Relaxed structures from a DFT study of an adlayer of CH3 on Cu(111)

They can include metastable forms and reference structures, such as a clean host or a free molecule. Learned potentials proposed many of the starting structures, and made any amorphous part.

A slab (CCu64H3), relaxed in rev-vdW-DF2 with the first 32 atoms held:
68
Lattice="10.2041 0 0 -5.102 8.837 0 0 0 22.5" pbc="T T F"
Cu 1.276 0.736 6
Cu 3.826 0.736 6
Cu 6.378 0.736 6
Cu 8.929 0.736 6
Cu 0 2.946 6
Cu 2.551 2.946 6
Cu 5.102 2.946 6
Cu 7.653 2.946 6
Cu -1.276 5.155 6
Cu 1.275 5.155 6
Cu 3.826 5.155 6
Cu 6.378 5.155 6
Cu -2.551 7.364 6
Cu 0 7.364 6
Cu 2.551 7.364 6
Cu 5.102 7.364 6
Cu 0 0 8.083
Cu 2.551 0 8.083
Cu 5.102 0 8.083
Cu 7.653 0 8.083
Cu -1.276 2.209 8.083
Cu 1.275 2.209 8.083
Cu 3.826 2.209 8.083
Cu 6.378 2.209 8.083
Cu -2.551 4.418 8.083
Cu 0 4.418 8.083
Cu 2.551 4.418 8.083
Cu 5.102 4.418 8.083
Cu -3.827 6.628 8.083
Cu -1.276 6.628 8.083
Cu 1.276 6.628 8.083
Cu 3.826 6.628 8.083
Cu 2.523 1.486 10.145
Cu 7.621 1.485 10.142
Cu -1.302 3.704 10.142
Cu 1.245 3.703 10.141
Cu 6.346 3.7 10.148
Cu -0.031 5.914 10.141
Cu -3.852 8.119 10.145
Cu -1.303 8.116 10.138
Cu 1.24 8.116 10.141
Cu 3.793 8.117 10.141
Cu -0.03 1.49 10.153
Cu 5.068 1.518 10.18
Cu 3.799 3.7 10.151
Cu -2.607 5.898 10.18
Cu 2.543 5.896 10.177
Cu 5.073 5.906 10.151
Cu 1.238 0.758 12.217
Cu 3.784 0.754 12.202
Cu 6.342 0.756 12.202
Cu 8.89 0.757 12.213
Cu 7.646 2.95 12.174
Cu -0.037 2.969 12.213
Cu 2.484 2.95 12.175
Cu -1.311 5.176 12.202
Cu 1.231 5.176 12.203
Cu -2.588 7.392 12.202
Cu -0.04 7.387 12.209
Cu 2.51 7.391 12.203
Cu 5.064 7.42 12.175
Cu 5.062 2.979 12.268
Cu 3.793 5.174 12.271
Cu 6.328 5.173 12.268
C 5.077 4.434 13.954
H 5.076 3.414 14.387
H 4.191 4.945 14.381
H 5.96 4.945 14.386

A slab (CCu64H3), relaxed in rev-vdW-DF2 with the first 32 atoms held:
68
Lattice="10.2041 0 0 -5.102 8.837 0 0 0 22.5" pbc="T T F"
Cu 1.276 0.736 6
Cu 3.826 0.736 6
Cu 6.378 0.736 6
Cu 8.929 0.736 6
Cu 0 2.946 6
Cu 2.551 2.946 6
Cu 5.102 2.946 6
Cu 7.653 2.946 6
Cu -1.276 5.155 6
Cu 1.275 5.155 6
Cu 3.826 5.155 6
Cu 6.378 5.155 6
Cu -2.551 7.364 6
Cu 0 7.364 6
Cu 2.551 7.364 6
Cu 5.102 7.364 6
Cu 0 0 8.083
Cu 2.551 0 8.083
Cu 5.102 0 8.083
Cu 7.653 0 8.083
Cu -1.276 2.209 8.083
Cu 1.275 2.209 8.083
Cu 3.826 2.209 8.083
Cu 6.378 2.209 8.083
Cu -2.551 4.418 8.083
Cu 0 4.418 8.083
Cu 2.551 4.418 8.083
Cu 5.102 4.418 8.083
Cu -3.827 6.628 8.083
Cu -1.276 6.628 8.083
Cu 1.276 6.628 8.083
Cu 3.826 6.628 8.083
Cu 2.519 1.492 10.138
Cu 5.07 1.492 10.14
Cu -1.306 3.701 10.149
Cu 1.245 3.7 10.14
Cu 3.794 3.7 10.138
Cu 6.345 3.7 10.142
Cu -0.031 5.908 10.149
Cu -1.307 8.12 10.142
Cu 3.795 8.119 10.143
Cu -0.044 1.484 10.166
Cu 7.636 1.48 10.165
Cu -2.58 5.908 10.151
Cu 2.52 5.924 10.166
Cu 5.068 5.924 10.165
Cu -3.872 8.114 10.165
Cu 1.26 8.111 10.165
Cu 1.267 0.778 12.187
Cu 3.786 0.758 12.207
Cu 6.305 0.778 12.189
Cu -0.04 2.972 12.202
Cu 2.509 2.97 12.208
Cu 5.063 2.97 12.207
Cu 7.614 2.97 12.201
Cu 3.786 5.141 12.187
Cu -1.314 5.177 12.216
Cu 1.233 5.176 12.202
Cu 6.341 5.176 12.204
Cu -2.588 7.385 12.204
Cu -0.04 7.386 12.201
Cu 8.891 0.743 12.27
Cu 2.527 7.394 12.27
Cu 5.045 7.397 12.264
C 3.781 8.127 13.963
H 8.884 0.312 14.39
H 2.895 7.619 14.391
H 4.664 7.616 14.391

A slab (CCu64H3), relaxed in rev-vdW-DF2 with the first 32 atoms held:
68
Lattice="10.2041 0 0 -5.102 8.837 0 0 0 22.5" pbc="T T F"
Cu 1.276 0.736 6
Cu 3.826 0.736 6
Cu 6.378 0.736 6
Cu 8.929 0.736 6
Cu 0 2.946 6
Cu 2.551 2.946 6
Cu 5.102 2.946 6
Cu 7.653 2.946 6
Cu -1.276 5.155 6
Cu 1.275 5.155 6
Cu 3.826 5.155 6
Cu 6.378 5.155 6
Cu -2.551 7.364 6
Cu 0 7.364 6
Cu 2.551 7.364 6
Cu 5.102 7.364 6
Cu 0 0 8.083
Cu 2.551 0 8.083
Cu 5.102 0 8.083
Cu 7.653 0 8.083
Cu -1.276 2.209 8.083
Cu 1.275 2.209 8.083
Cu 3.826 2.209 8.083
Cu 6.378 2.209 8.083
Cu -2.551 4.418 8.083
Cu 0 4.418 8.083
Cu 2.551 4.418 8.083
Cu 5.102 4.418 8.083
Cu -3.827 6.628 8.083
Cu -1.276 6.628 8.083
Cu 1.276 6.628 8.083
Cu 3.826 6.628 8.083
Cu 5.071 1.492 10.137
Cu 7.621 1.491 10.14
Cu -1.308 3.699 10.142
Cu 1.246 3.7 10.149
Cu 3.796 3.699 10.14
Cu 6.345 3.7 10.137
Cu 2.52 5.907 10.149
Cu -3.857 8.119 10.142
Cu 1.245 8.12 10.142
Cu -0.016 1.48 10.165
Cu 2.508 1.483 10.166
Cu -2.585 5.923 10.164
Cu -0.028 5.907 10.151
Cu 5.071 5.923 10.166
Cu -1.32 8.114 10.164
Cu 3.812 8.111 10.165
Cu 3.82 0.777 12.186
Cu 6.338 0.757 12.207
Cu 8.857 0.777 12.189
Cu -0.038 2.969 12.201
Cu 2.513 2.972 12.202
Cu 5.061 2.97 12.208
Cu 7.615 2.97 12.207
Cu 6.338 5.141 12.186
Cu -1.311 5.175 12.204
Cu 1.238 5.177 12.216
Cu 3.785 5.176 12.202
Cu -0.035 7.385 12.204
Cu 2.512 7.385 12.2
Cu 1.239 0.742 12.269
Cu -2.606 7.396 12.261
Cu 5.079 7.393 12.269
C -3.868 8.125 13.959
H 1.236 0.31 14.386
H -2.984 7.614 14.386
H 5.451 7.616 14.388

A slab (CCu64H3), relaxed in rev-vdW-DF2 with the first 32 atoms held:
68
Lattice="10.2041 0 0 -5.102 8.837 0 0 0 22.5" pbc="T T F"
Cu 1.276 0.736 6
Cu 3.826 0.736 6
Cu 6.378 0.736 6
Cu 8.929 0.736 6
Cu 0 2.946 6
Cu 2.551 2.946 6
Cu 5.102 2.946 6
Cu 7.653 2.946 6
Cu -1.276 5.155 6
Cu 1.275 5.155 6
Cu 3.826 5.155 6
Cu 6.378 5.155 6
Cu -2.551 7.364 6
Cu 0 7.364 6
Cu 2.551 7.364 6
Cu 5.102 7.364 6
Cu 0 0 8.083
Cu 2.551 0 8.083
Cu 5.102 0 8.083
Cu 7.653 0 8.083
Cu -1.276 2.209 8.083
Cu 1.275 2.209 8.083
Cu 3.826 2.209 8.083
Cu 6.378 2.209 8.083
Cu -2.551 4.418 8.083
Cu 0 4.418 8.083
Cu 2.551 4.418 8.083
Cu 5.102 4.418 8.083
Cu -3.827 6.628 8.083
Cu -1.276 6.628 8.083
Cu 1.276 6.628 8.083
Cu 3.826 6.628 8.083
Cu 2.518 1.485 10.142
Cu 7.624 1.486 10.146
Cu 1.244 3.7 10.148
Cu 3.799 3.704 10.142
Cu 6.346 3.703 10.142
Cu 5.071 5.914 10.142
Cu -3.862 8.116 10.142
Cu -1.309 8.117 10.142
Cu 1.25 8.119 10.146
Cu 3.799 8.116 10.139
Cu -0.034 1.518 10.18
Cu 5.071 1.49 10.153
Cu -1.303 3.7 10.152
Cu -2.559 5.896 10.177
Cu -0.03 5.906 10.152
Cu 2.495 5.898 10.18
Cu 1.239 0.756 12.202
Cu 3.787 0.757 12.214
Cu 6.34 0.758 12.218
Cu 8.886 0.755 12.203
Cu 2.543 2.95 12.175
Cu 5.065 2.969 12.214
Cu 7.586 2.951 12.177
Cu 3.791 5.176 12.203
Cu 6.333 5.177 12.205
Cu -2.592 7.391 12.204
Cu -0.038 7.42 12.177
Cu 2.514 7.391 12.203
Cu 5.062 7.387 12.21
Cu -0.041 2.98 12.269
Cu -1.308 5.174 12.271
Cu 1.225 5.172 12.269
C -0.024 4.434 13.954
H -0.026 3.415 14.388
H -0.907 4.948 14.38
H 0.861 4.944 14.384

A slab (CCu64H3), relaxed in rev-vdW-DF2 with the first 32 atoms held:
68
Lattice="10.2041 0 0 -5.102 8.837 0 0 0 22.5" pbc="T T F"
Cu 1.276 0.736 6
Cu 3.826 0.736 6
Cu 6.378 0.736 6
Cu 8.929 0.736 6
Cu 0 2.946 6
Cu 2.551 2.946 6
Cu 5.102 2.946 6
Cu 7.653 2.946 6
Cu -1.276 5.155 6
Cu 1.275 5.155 6
Cu 3.826 5.155 6
Cu 6.378 5.155 6
Cu -2.551 7.364 6
Cu 0 7.364 6
Cu 2.551 7.364 6
Cu 5.102 7.364 6
Cu 0 0 8.083
Cu 2.551 0 8.083
Cu 5.102 0 8.083
Cu 7.653 0 8.083
Cu -1.276 2.209 8.083
Cu 1.275 2.209 8.083
Cu 3.826 2.209 8.083
Cu 6.378 2.209 8.083
Cu -2.551 4.418 8.083
Cu 0 4.418 8.083
Cu 2.551 4.418 8.083
Cu 5.102 4.418 8.083
Cu -3.827 6.628 8.083
Cu -1.276 6.628 8.083
Cu 1.276 6.628 8.083
Cu 3.826 6.628 8.083
Cu -0.031 1.492 10.142
Cu 5.071 1.491 10.142
Cu -1.307 3.701 10.137
Cu 1.244 3.7 10.14
Cu -2.581 5.909 10.14
Cu -0.032 5.909 10.138
Cu 2.519 5.908 10.142
Cu 5.073 5.91 10.149
Cu -3.857 8.117 10.149
Cu 2.537 1.483 10.165
Cu 7.609 1.486 10.164
Cu 3.81 3.689 10.165
Cu 6.334 3.693 10.166
Cu -1.306 8.133 10.166
Cu 1.242 8.133 10.164
Cu 3.798 8.117 10.151
Cu 1.236 0.757 12.201
Cu 8.893 0.757 12.204
Cu -0.04 2.967 12.207
Cu 2.48 2.987 12.188
Cu 7.646 2.987 12.186
Cu -1.317 5.179 12.208
Cu 1.237 5.179 12.207
Cu 3.789 5.178 12.201
Cu 6.339 5.181 12.202
Cu -2.593 7.385 12.202
Cu -0.039 7.35 12.186
Cu 2.516 7.385 12.204
Cu 5.064 7.386 12.216
Cu 3.804 0.765 12.269
Cu 6.323 0.768 12.262
Cu 5.066 2.951 12.269
C 5.06 1.498 13.959
H 4.176 0.988 14.387
H 5.945 0.987 14.385
H 5.061 2.519 14.388

A slab (C3Cu64H9), relaxed in rev-vdW-DF2 with the first 32 atoms held:
76
Lattice="10.2041 0 0 -5.102 8.837 0 0 0 22.5" pbc="T T F"
Cu 1.276 0.736 6
Cu 3.826 0.736 6
Cu 6.378 0.736 6
Cu 8.929 0.736 6
Cu 0 2.946 6
Cu 2.551 2.946 6
Cu 5.102 2.946 6
Cu 7.653 2.946 6
Cu -1.276 5.155 6
Cu 1.275 5.155 6
Cu 3.826 5.155 6
Cu 6.378 5.155 6
Cu -2.551 7.364 6
Cu 0 7.364 6
Cu 2.551 7.364 6
Cu 5.102 7.364 6
Cu 0 0 8.083
Cu 2.551 0 8.083
Cu 5.102 0 8.083
Cu 7.653 0 8.083
Cu -1.276 2.209 8.083
Cu 1.275 2.209 8.083
Cu 3.826 2.209 8.083
Cu 6.378 2.209 8.083
Cu -2.551 4.418 8.083
Cu 0 4.418 8.083
Cu 2.551 4.418 8.083
Cu 5.102 4.418 8.083
Cu -3.827 6.628 8.083
Cu -1.276 6.628 8.083
Cu 1.276 6.628 8.083
Cu 3.826 6.628 8.083
Cu 5.079 1.49 10.139
Cu 1.254 3.702 10.133
Cu 3.786 3.696 10.148
Cu 6.35 3.698 10.138
Cu -2.578 5.9 10.135
Cu -3.858 8.119 10.129
Cu -1.293 8.124 10.13
Cu 1.253 8.121 10.133
Cu 3.799 8.116 10.139
Cu -0.028 1.499 10.164
Cu 2.495 1.49 10.198
Cu 7.643 1.504 10.21
Cu -1.29 3.691 10.161
Cu -0.041 5.889 10.198
Cu 2.509 5.9 10.156
Cu 5.096 5.926 10.191
Cu -2.554 7.406 12.135
Cu 3.799 0.756 12.205
Cu 6.336 0.754 12.208
Cu 0.018 2.993 12.209
Cu 5.036 2.952 12.173
Cu 3.811 5.193 12.178
Cu -0.034 7.396 12.202
Cu 2.485 7.374 12.171
Cu 1.222 0.716 12.252
Cu 8.896 0.751 12.252
Cu 2.509 2.983 12.253
Cu 7.608 2.985 12.257
Cu -1.363 5.19 12.251
Cu 1.242 5.165 12.265
Cu 6.341 5.172 12.257
Cu 5.063 7.399 12.259
C 0.031 0.048 13.963
C 1.146 3.673 13.96
C -2.548 4.436 13.96
H 0.905 0.555 14.415
H 9.336 0.557 14.363
H 0.258 3.165 14.383
H 2.029 3.162 14.388
H 7.654 3.409 14.377
H 1.148 4.694 14.388
H -1.664 4.944 14.392
H 6.772 4.939 14.394
H 5.12 7.865 14.391

A slab (C3Cu64H9), relaxed in rev-vdW-DF2 with the first 32 atoms held:
76
Lattice="10.2041 0 0 -5.102 8.837 0 0 0 22.5" pbc="T T F"
Cu 1.276 0.736 6
Cu 3.826 0.736 6
Cu 6.378 0.736 6
Cu 8.929 0.736 6
Cu 0 2.946 6
Cu 2.551 2.946 6
Cu 5.102 2.946 6
Cu 7.653 2.946 6
Cu -1.276 5.155 6
Cu 1.275 5.155 6
Cu 3.826 5.155 6
Cu 6.378 5.155 6
Cu -2.551 7.364 6
Cu 0 7.364 6
Cu 2.551 7.364 6
Cu 5.102 7.364 6
Cu 0 0 8.083
Cu 2.551 0 8.083
Cu 5.102 0 8.083
Cu 7.653 0 8.083
Cu -1.276 2.209 8.083
Cu 1.275 2.209 8.083
Cu 3.826 2.209 8.083
Cu 6.378 2.209 8.083
Cu -2.551 4.418 8.083
Cu 0 4.418 8.083
Cu 2.551 4.418 8.083
Cu 5.102 4.418 8.083
Cu -3.827 6.628 8.083
Cu -1.276 6.628 8.083
Cu 1.276 6.628 8.083
Cu 3.826 6.628 8.083
Cu -0.028 1.484 10.138
Cu 3.8 3.7 10.125
Cu -2.578 5.903 10.133
Cu 2.542 5.901 10.149
Cu -3.86 8.13 10.149
Cu -1.296 8.114 10.133
Cu 1.252 8.111 10.132
Cu 2.512 1.498 10.182
Cu 5.076 1.498 10.153
Cu 7.642 1.508 10.197
Cu -1.288 3.688 10.16
Cu 1.256 3.685 10.177
Cu 6.341 3.692 10.156
Cu -0.051 5.897 10.166
Cu 5.087 5.885 10.178
Cu 3.798 8.132 10.16
Cu 3.796 0.715 12.184
Cu 6.342 0.745 12.191
Cu 0.003 2.929 12.233
Cu 2.561 2.99 12.243
Cu 5.023 2.951 12.221
Cu 7.584 2.998 12.242
Cu 1.216 5.198 12.175
Cu 6.382 5.194 12.239
Cu -2.585 7.414 12.167
Cu -0.031 7.386 12.206
Cu 2.515 7.387 12.197
Cu 5.065 7.358 12.176
Cu 1.225 0.758 12.258
Cu 8.911 0.764 12.267
Cu -1.314 5.173 12.255
Cu 3.789 5.165 12.257
C -0.047 1.548 13.966
C 3.793 3.663 13.959
C 7.595 4.394 13.954
H 0.834 1.042 14.405
H 9.271 1.037 14.391
H -0.055 2.575 14.382
H 2.917 3.154 14.404
H 4.682 3.152 14.375
H 7.594 3.37 14.378
H 3.795 4.689 14.375
H -1.721 4.902 14.379
H 6.717 4.907 14.389

A slab (C3Cu64H9), relaxed in rev-vdW-DF2 with the first 32 atoms held:
76
Lattice="10.2041 0 0 -5.102 8.837 0 0 0 22.5" pbc="T T F"
Cu 1.276 0.736 6
Cu 3.826 0.736 6
Cu 6.378 0.736 6
Cu 8.929 0.736 6
Cu 0 2.946 6
Cu 2.551 2.946 6
Cu 5.102 2.946 6
Cu 7.653 2.946 6
Cu -1.276 5.155 6
Cu 1.275 5.155 6
Cu 3.826 5.155 6
Cu 6.378 5.155 6
Cu -2.551 7.364 6
Cu 0 7.364 6
Cu 2.551 7.364 6
Cu 5.102 7.364 6
Cu 0 0 8.083
Cu 2.551 0 8.083
Cu 5.102 0 8.083
Cu 7.653 0 8.083
Cu -1.276 2.209 8.083
Cu 1.275 2.209 8.083
Cu 3.826 2.209 8.083
Cu 6.378 2.209 8.083
Cu -2.551 4.418 8.083
Cu 0 4.418 8.083
Cu 2.551 4.418 8.083
Cu 5.102 4.418 8.083
Cu -3.827 6.628 8.083
Cu -1.276 6.628 8.083
Cu 1.276 6.628 8.083
Cu 3.826 6.628 8.083
Cu 5.076 1.485 10.136
Cu 1.253 3.703 10.139
Cu 6.355 3.7 10.138
Cu -2.57 5.912 10.139
Cu -1.304 8.112 10.13
Cu 3.801 8.114 10.135
Cu -0.036 1.479 10.158
Cu 2.521 1.522 10.155
Cu 7.637 1.481 10.168
Cu -1.325 3.694 10.17
Cu 3.821 3.688 10.164
Cu -0.002 5.892 10.164
Cu 2.521 5.921 10.163
Cu 5.042 5.907 10.186
Cu -3.866 8.108 10.159
Cu 1.258 8.136 10.19
Cu 3.763 0.737 12.166
Cu 8.927 0.729 12.239
Cu 1.267 0.776 12.184
Cu 6.304 0.79 12.249
Cu -0.06 2.954 12.168
Cu 5.107 2.952 12.225
Cu 3.774 5.141 12.245
Cu -1.309 5.181 12.206
Cu 6.353 5.21 12.165
Cu -2.587 7.387 12.214
Cu -0.045 7.387 12.191
Cu 2.534 7.43 12.236
Cu 2.51 2.976 12.257
Cu 7.613 2.971 12.263
Cu 1.24 5.176 12.257
Cu 5.056 7.396 12.255
C 6.308 2.219 13.957
C 2.609 4.461 13.959
C 3.713 8.126 13.961
H 8.809 0.312 14.383
H 6.307 1.198 14.387
H 5.428 2.73 14.393
H 7.196 2.732 14.377
H 2.598 3.439 14.384
H 1.714 4.97 14.369
H 3.486 4.97 14.405
H 2.831 7.611 14.389
H 4.604 7.626 14.387

A slab (C3Cu64H9), relaxed in rev-vdW-DF2 with the first 32 atoms held:
76
Lattice="10.2041 0 0 -5.102 8.837 0 0 0 22.5" pbc="T T F"
Cu 1.276 0.736 6
Cu 3.826 0.736 6
Cu 6.378 0.736 6
Cu 8.929 0.736 6
Cu 0 2.946 6
Cu 2.551 2.946 6
Cu 5.102 2.946 6
Cu 7.653 2.946 6
Cu -1.276 5.155 6
Cu 1.275 5.155 6
Cu 3.826 5.155 6
Cu 6.378 5.155 6
Cu -2.551 7.364 6
Cu 0 7.364 6
Cu 2.551 7.364 6
Cu 5.102 7.364 6
Cu 0 0 8.083
Cu 2.551 0 8.083
Cu 5.102 0 8.083
Cu 7.653 0 8.083
Cu -1.276 2.209 8.083
Cu 1.275 2.209 8.083
Cu 3.826 2.209 8.083
Cu 6.378 2.209 8.083
Cu -2.551 4.418 8.083
Cu 0 4.418 8.083
Cu 2.551 4.418 8.083
Cu 5.102 4.418 8.083
Cu -3.827 6.628 8.083
Cu -1.276 6.628 8.083
Cu 1.276 6.628 8.083
Cu 3.826 6.628 8.083
Cu -0.031 1.481 10.133
Cu -1.309 3.697 10.135
Cu 1.256 3.703 10.125
Cu 3.801 3.697 10.124
Cu 6.348 3.697 10.143
Cu -2.581 5.899 10.143
Cu -3.86 8.117 10.134
Cu 1.252 8.119 10.127
Cu 2.495 1.479 10.168
Cu 5.094 1.48 10.155
Cu 7.634 1.497 10.226
Cu -0.053 5.91 10.197
Cu 2.522 5.922 10.153
Cu 5.096 5.921 10.21
Cu -1.279 8.115 10.151
Cu 3.784 8.112 10.157
Cu -0.007 2.979 12.136
Cu -2.56 7.402 12.139
Cu 3.761 0.774 12.185
Cu 8.94 0.769 12.241
Cu 2.516 2.97 12.204
Cu 5.034 2.951 12.173
Cu 1.24 5.136 12.186
Cu 3.781 5.165 12.193
Cu 2.466 7.372 12.222
Cu 6.336 0.738 12.259
Cu 1.234 0.752 12.267
Cu 7.61 2.986 12.259
Cu -1.324 5.172 12.266
Cu 6.348 5.17 12.266
Cu -0.028 7.392 12.265
Cu 5.062 7.403 12.258
C 7.6 4.439 13.958
C 1.293 8.114 13.951
C 5.021 8.835 13.967
H 6.392 0.304 14.369
H 0.8 0.502 14.406
H 9.235 0.512 14.385
H 7.604 3.413 14.377
H -1.714 4.946 14.38
H 6.719 4.942 14.4
H 0.411 7.605 14.384
H 2.179 7.607 14.379
H 5.009 7.811 14.393

A slab (C4Cu64H12), relaxed in rev-vdW-DF2 with the first 32 atoms held:
80
Lattice="10.2041 0 0 -5.102 8.837 0 0 0 22.5" pbc="T T F"
Cu 1.276 0.736 6
Cu 3.826 0.736 6
Cu 6.378 0.736 6
Cu 8.929 0.736 6
Cu 0 2.946 6
Cu 2.551 2.946 6
Cu 5.102 2.946 6
Cu 7.653 2.946 6
Cu -1.276 5.155 6
Cu 1.275 5.155 6
Cu 3.826 5.155 6
Cu 6.378 5.155 6
Cu -2.551 7.364 6
Cu 0 7.364 6
Cu 2.551 7.364 6
Cu 5.102 7.364 6
Cu 0 0 8.083
Cu 2.551 0 8.083
Cu 5.102 0 8.083
Cu 7.653 0 8.083
Cu -1.276 2.209 8.083
Cu 1.275 2.209 8.083
Cu 3.826 2.209 8.083
Cu 6.378 2.209 8.083
Cu -2.551 4.418 8.083
Cu 0 4.418 8.083
Cu 2.551 4.418 8.083
Cu 5.102 4.418 8.083
Cu -3.827 6.628 8.083
Cu -1.276 6.628 8.083
Cu 1.276 6.628 8.083
Cu 3.826 6.628 8.083
Cu -1.287 3.694 10.148
Cu 1.257 3.703 10.125
Cu 3.789 3.699 10.148
Cu 6.353 3.699 10.132
Cu -3.838 8.113 10.148
Cu -1.294 8.121 10.125
Cu 1.238 8.117 10.148
Cu 3.802 8.117 10.132
Cu -0.025 1.5 10.153
Cu 2.51 1.483 10.213
Cu 5.064 1.482 10.157
Cu 7.646 1.506 10.188
Cu -2.576 5.919 10.153
Cu -0.041 5.902 10.213
Cu 2.513 5.9 10.157
Cu 5.095 5.925 10.188
Cu 1.185 0.734 12.23
Cu 6.368 0.776 12.184
Cu 8.89 0.754 12.243
Cu 0.021 2.997 12.199
Cu 2.512 2.988 12.248
Cu 5.04 2.957 12.169
Cu 7.612 2.979 12.248
Cu -1.366 5.152 12.23
Cu 3.817 5.195 12.184
Cu 6.339 5.173 12.243
Cu -2.53 7.415 12.199
Cu -0.039 7.407 12.248
Cu 2.489 7.376 12.169
Cu 5.061 7.398 12.248
Cu 3.804 0.747 12.258
Cu 1.253 5.165 12.258
C 0.066 0.061 13.959
C 1.161 3.673 13.956
C -2.485 4.479 13.959
C -1.39 8.091 13.956
H 3.713 0.276 14.383
H 0.947 0.562 14.408
H 9.377 0.566 14.375
H 0.272 3.162 14.375
H 2.045 3.165 14.385
H 7.706 3.451 14.372
H 1.161 4.695 14.383
H -1.604 4.981 14.408
H 6.826 4.984 14.375
H -2.279 7.581 14.375
H -0.506 7.583 14.385
H 5.155 7.87 14.372

A slab (C4Cu64H12), relaxed in rev-vdW-DF2 with the first 32 atoms held:
80
Lattice="10.2041 0 0 -5.102 8.837 0 0 0 22.5" pbc="T T F"
Cu 1.276 0.736 6
Cu 3.826 0.736 6
Cu 6.378 0.736 6
Cu 8.929 0.736 6
Cu 0 2.946 6
Cu 2.551 2.946 6
Cu 5.102 2.946 6
Cu 7.653 2.946 6
Cu -1.276 5.155 6
Cu 1.275 5.155 6
Cu 3.826 5.155 6
Cu 6.378 5.155 6
Cu -2.551 7.364 6
Cu 0 7.364 6
Cu 2.551 7.364 6
Cu 5.102 7.364 6
Cu 0 0 8.083
Cu 2.551 0 8.083
Cu 5.102 0 8.083
Cu 7.653 0 8.083
Cu -1.276 2.209 8.083
Cu 1.275 2.209 8.083
Cu 3.826 2.209 8.083
Cu 6.378 2.209 8.083
Cu -2.551 4.418 8.083
Cu 0 4.418 8.083
Cu 2.551 4.418 8.083
Cu 5.102 4.418 8.083
Cu -3.827 6.628 8.083
Cu -1.276 6.628 8.083
Cu 1.276 6.628 8.083
Cu 3.826 6.628 8.083
Cu 7.626 1.487 10.129
Cu 1.251 3.702 10.126
Cu 6.365 3.691 10.148
Cu -0.006 5.903 10.148
Cu 5.077 5.921 10.15
Cu -3.848 8.116 10.129
Cu -1.313 8.108 10.146
Cu -0.026 1.49 10.196
Cu 2.51 1.489 10.17
Cu 5.093 1.513 10.18
Cu -1.291 3.687 10.168
Cu 3.79 3.691 10.151
Cu -2.606 5.909 10.178
Cu 2.536 5.885 10.177
Cu 1.247 8.136 10.15
Cu 3.81 8.126 10.168
Cu 1.245 0.702 12.238
Cu 3.823 0.767 12.169
Cu 8.837 0.782 12.232
Cu 7.655 2.942 12.224
Cu 0.011 2.998 12.241
Cu 2.474 2.957 12.216
Cu 5.035 2.998 12.237
Cu 6.333 5.142 12.239
Cu -1.331 5.202 12.17
Cu 3.824 5.197 12.225
Cu -2.591 7.396 12.245
Cu -0.037 7.388 12.195
Cu 2.503 7.358 12.168
Cu 5.078 7.429 12.23
Cu 6.351 0.765 12.258
Cu 1.237 5.168 12.258
C 7.668 1.532 13.965
C 1.226 3.624 13.968
C 5.103 4.444 13.952
C -3.954 8.173 13.969
H 1.141 0.354 14.405
H 6.781 1.021 14.387
H 8.549 1.028 14.409
H 7.66 2.56 14.377
H 0.351 3.111 14.414
H 2.121 3.119 14.38
H 5.103 3.419 14.374
H 1.223 4.649 14.386
H 4.21 4.949 14.369
H 5.98 4.955 14.394
H -3.066 7.666 14.39
H 5.364 7.656 14.387

A slab (C4Cu64H12), relaxed in rev-vdW-DF2 with the first 32 atoms held:
80
Lattice="10.2041 0 0 -5.102 8.837 0 0 0 22.5" pbc="T T F"
Cu 1.276 0.736 6
Cu 3.826 0.736 6
Cu 6.378 0.736 6
Cu 8.929 0.736 6
Cu 0 2.946 6
Cu 2.551 2.946 6
Cu 5.102 2.946 6
Cu 7.653 2.946 6
Cu -1.276 5.155 6
Cu 1.275 5.155 6
Cu 3.826 5.155 6
Cu 6.378 5.155 6
Cu -2.551 7.364 6
Cu 0 7.364 6
Cu 2.551 7.364 6
Cu 5.102 7.364 6
Cu 0 0 8.083
Cu 2.551 0 8.083
Cu 5.102 0 8.083
Cu 7.653 0 8.083
Cu -1.276 2.209 8.083
Cu 1.275 2.209 8.083
Cu 3.826 2.209 8.083
Cu 6.378 2.209 8.083
Cu -2.551 4.418 8.083
Cu 0 4.418 8.083
Cu 2.551 4.418 8.083
Cu 5.102 4.418 8.083
Cu -3.827 6.628 8.083
Cu -1.276 6.628 8.083
Cu 1.276 6.628 8.083
Cu 3.826 6.628 8.083
Cu 7.622 1.488 10.131
Cu 1.244 3.7 10.116
Cu -0.014 5.899 10.141
Cu 5.077 5.899 10.127
Cu -3.847 8.117 10.133
Cu -1.301 8.115 10.133
Cu 3.789 8.135 10.142
Cu -0.02 1.485 10.209
Cu 2.525 1.496 10.153
Cu 5.066 1.496 10.233
Cu -1.298 3.682 10.171
Cu 3.794 3.691 10.152
Cu 6.368 3.685 10.15
Cu -2.605 5.925 10.193
Cu 2.533 5.885 10.176
Cu 1.248 8.139 10.153
Cu 5.039 7.399 12.135
Cu 1.253 0.711 12.234
Cu 7.657 2.93 12.228
Cu 0.009 3.001 12.239
Cu 2.473 2.997 12.185
Cu 5.039 3.009 12.24
Cu -1.331 5.199 12.171
Cu 3.824 5.198 12.231
Cu 6.337 5.171 12.249
Cu -0.01 7.374 12.166
Cu 2.512 7.36 12.179
Cu 3.778 0.748 12.254
Cu 6.363 0.764 12.267
Cu 8.872 0.758 12.254
Cu 1.233 5.174 12.256
Cu -2.583 7.393 12.257
C 2.501 0.072 13.957
C 7.625 1.545 13.968
C 1.263 3.625 13.956
C 5.064 4.376 13.955
H 1.613 0.584 14.376
H 3.386 0.593 14.376
H 6.74 1.031 14.393
H 8.506 1.039 14.407
H 7.616 2.572 14.384
H 0.39 3.107 14.402
H 2.159 3.114 14.358
H 5.068 3.355 14.389
H 1.266 4.644 14.387
H 4.179 4.888 14.377
H 5.947 4.892 14.378
H -2.594 7.894 14.396
